Relaxed surfaces of AuTa2Re (P4/nmm)

Miller indices refer to the conventional cell with roughly a = 3.2 Å, c = 13.1 Å. A slab's termination, or an adsorbate's site, needn't be the most stable one. Unless it was free, the lattice is the bulk crystal's, which may come from another functional.

A (001) slab with CH3 added as an adsorbate (Au8CH3Re8Ta16), relaxed in r2SCAN with the first 16 atoms held:
36
Lattice="6.5168 0 0 0 6.5168 0 0 0 25.9578" pbc="T T F"
Au 2.444 2.444 6.098
Au 5.702 2.444 6.098
Au 2.444 5.702 6.098
Au 5.702 5.702 6.098
Ta 0.815 0.815 7.745
Ta 4.073 0.815 7.745
Ta 0.815 4.073 7.745
Ta 4.073 4.073 7.745
Re 2.444 2.444 9.318
Re 5.702 2.444 9.318
Re 2.444 5.702 9.318
Re 5.702 5.702 9.318
Ta 0.815 0.815 10.857
Ta 4.073 0.815 10.857
Ta 0.815 4.073 10.857
Ta 4.073 4.073 10.857
Ta 2.428 2.434 12.598
Ta 5.718 2.434 12.597
Ta 2.428 5.712 12.597
Ta 5.718 5.712 12.597
Re 4.073 0.815 14.121
Re 0.815 4.071 14.137
Re 4.073 4.075 14.107
Re 0.814 0.813 14.178
Ta 2.539 2.5 15.705
Ta 5.61 2.498 15.703
Ta 2.517 5.646 15.703
Ta 5.629 5.646 15.701
Au 0.814 0.838 17.227
Au 0.811 4.08 17.313
Au 4.07 0.793 17.39
Au 4.076 4.084 17.511
C 0.802 0.954 19.351
H 1.701 1.473 19.673
H 6.432 1.501 19.664
H 0.784 6.455 19.737

A (001) slab with CH3 added as an adsorbate (Au8CH3Re8Ta16), relaxed in r2SCAN with the first 16 atoms held:
36
Lattice="6.5168 0 0 0 6.5168 0 0 0 25.9578" pbc="T T F"
Au 2.444 2.444 6.098
Au 5.702 2.444 6.098
Au 2.444 5.702 6.098
Au 5.702 5.702 6.098
Ta 0.815 0.815 7.745
Ta 4.073 0.815 7.745
Ta 0.815 4.073 7.745
Ta 4.073 4.073 7.745
Re 2.444 2.444 9.318
Re 5.702 2.444 9.318
Re 2.444 5.702 9.318
Re 5.702 5.702 9.318
Ta 0.815 0.815 10.857
Ta 4.073 0.815 10.857
Ta 0.815 4.073 10.857
Ta 4.073 4.073 10.857
Ta 2.467 2.444 12.594
Ta 5.678 2.444 12.596
Ta 2.466 5.702 12.602
Ta 5.68 5.702 12.604
Re 0.814 0.823 14.089
Re 0.814 4.065 14.089
Re 4.072 0.814 14.166
Re 4.072 4.073 14.166
Ta 2.404 2.444 15.689
Ta 5.752 2.444 15.695
Ta 2.21 5.702 15.704
Ta 5.938 5.702 15.708
Au 4.079 0.679 17.171
Au 4.079 4.209 17.171
Au 0.822 0.946 17.508
Au 0.822 3.942 17.508
C 4.147 5.702 19.066
H 5.171 5.702 19.42
H 3.6 0.052 19.451
H 3.6 4.836 19.451
